Relaxed surfaces of SiSc3Te2 (P-3m1)

Miller indices refer to the conventional cell with roughly a = 4.0 Å, c = 10.3 Å. A slab's termination, or an adsorbate's site, needn't be the most stable one. Unless it was free, the lattice is the bulk crystal's, which may come from another functional.

A (01-12) slab (9 Sc, 3 Si and 6 Te atoms), relaxed in r2SCAN:
18
Lattice="4.0453 0 0 0 12.3451 0 0 0 21.028" pbc="T T F"
Te 2.023 2.087 7.444
Te 2.023 6.289 7.429
Si 2.023 10.365 7.629
Sc 0 8.621 7.71
Sc 0 4.18 7.765
Sc 0 12.168 7.89
Sc 2.023 10.547 10.427
Si 0 0 10.514
Te 0 4.061 10.521
Sc 2.023 6.173 10.514
Te 0 8.285 10.507
Sc 2.023 1.798 10.601
Sc 0 0.177 13.138
Sc 0 3.724 13.318
Sc 0 8.165 13.263
Si 2.023 1.98 13.399
Te 2.023 6.056 13.599
Te 2.023 10.258 13.584

A (01-12) slab with H added as an adsorbate (1 H, 18 Sc, 6 Si and 12 Te atoms), relaxed in r2SCAN with the first 22 atoms held:
37
Lattice="8.0906 0 0 0 12.3451 0 0 0 21.028" pbc="T T F"
Te 2.023 2.087 6.194
Te 6.068 2.087 6.194
Te 2.023 6.289 6.179
Te 6.068 6.289 6.179
Si 2.023 10.365 6.379
Si 6.068 10.365 6.379
Sc 0 4.18 6.515
Sc 4.045 4.18 6.515
Sc 0 8.621 6.46
Sc 4.045 8.621 6.46
Sc 0 12.168 6.64
Sc 4.045 12.168 6.64
Sc 2.023 10.547 9.177
Sc 6.068 10.547 9.177
Si 0 0 9.264
Si 4.045 0 9.264
Te 0 4.061 9.271
Te 4.045 4.061 9.271
Sc 2.023 6.173 9.264
Sc 6.068 6.173 9.264
Te 0 8.285 9.257
Te 4.045 8.285 9.257
Sc 2.006 1.796 9.307
Sc 6.07 1.797 9.352
Sc 4.115 0.116 11.881
Sc 0.013 0.196 11.866
Sc 0.045 8.169 12.012
Sc 4.058 8.169 12.013
Si 2.15 1.986 12.092
Sc 0.011 3.701 12.052
Sc 4.134 3.804 12.065
Si 6.072 1.981 12.153
Te 6.107 10.25 12.339
Te 2.046 10.272 12.345
Te 2.045 6.049 12.359
Te 6.112 6.071 12.355
H 0.77 1.923 12.933

A (01-12) slab with H added as an adsorbate (1 H, 18 Sc, 6 Si and 12 Te atoms), relaxed in r2SCAN with the first 22 atoms held:
37
Lattice="8.0906 0 0 0 12.3451 0 0 0 21.028" pbc="T T F"
Te 2.023 2.087 6.194
Te 6.068 2.087 6.194
Te 2.023 6.289 6.179
Te 6.068 6.289 6.179
Si 2.023 10.365 6.379
Si 6.068 10.365 6.379
Sc 0 4.18 6.515
Sc 4.045 4.18 6.515
Sc 0 8.621 6.46
Sc 4.045 8.621 6.46
Sc 0 12.168 6.64
Sc 4.045 12.168 6.64
Sc 2.023 10.547 9.177
Sc 6.068 10.547 9.177
Si 0 0 9.264
Si 4.045 0 9.264
Te 0 4.061 9.271
Te 4.045 4.061 9.271
Sc 2.023 6.173 9.264
Sc 6.068 6.173 9.264
Te 0 8.285 9.257
Te 4.045 8.285 9.257
Sc 2.018 1.803 9.344
Sc 6.072 1.803 9.344
Sc 0 0.187 11.894
Sc 4.045 0.194 11.889
Sc 4.045 8.184 12.021
Si 2.018 2.001 12.136
Si 6.073 2.001 12.136
Sc 4.045 3.736 12.079
Sc 0 3.759 12.072
Te 2.045 6.05 12.297
Te 6.045 6.05 12.297
Sc 0 8.208 12.297
Te 2.05 10.31 12.293
Te 6.041 10.31 12.293
H 0 8.123 14.097
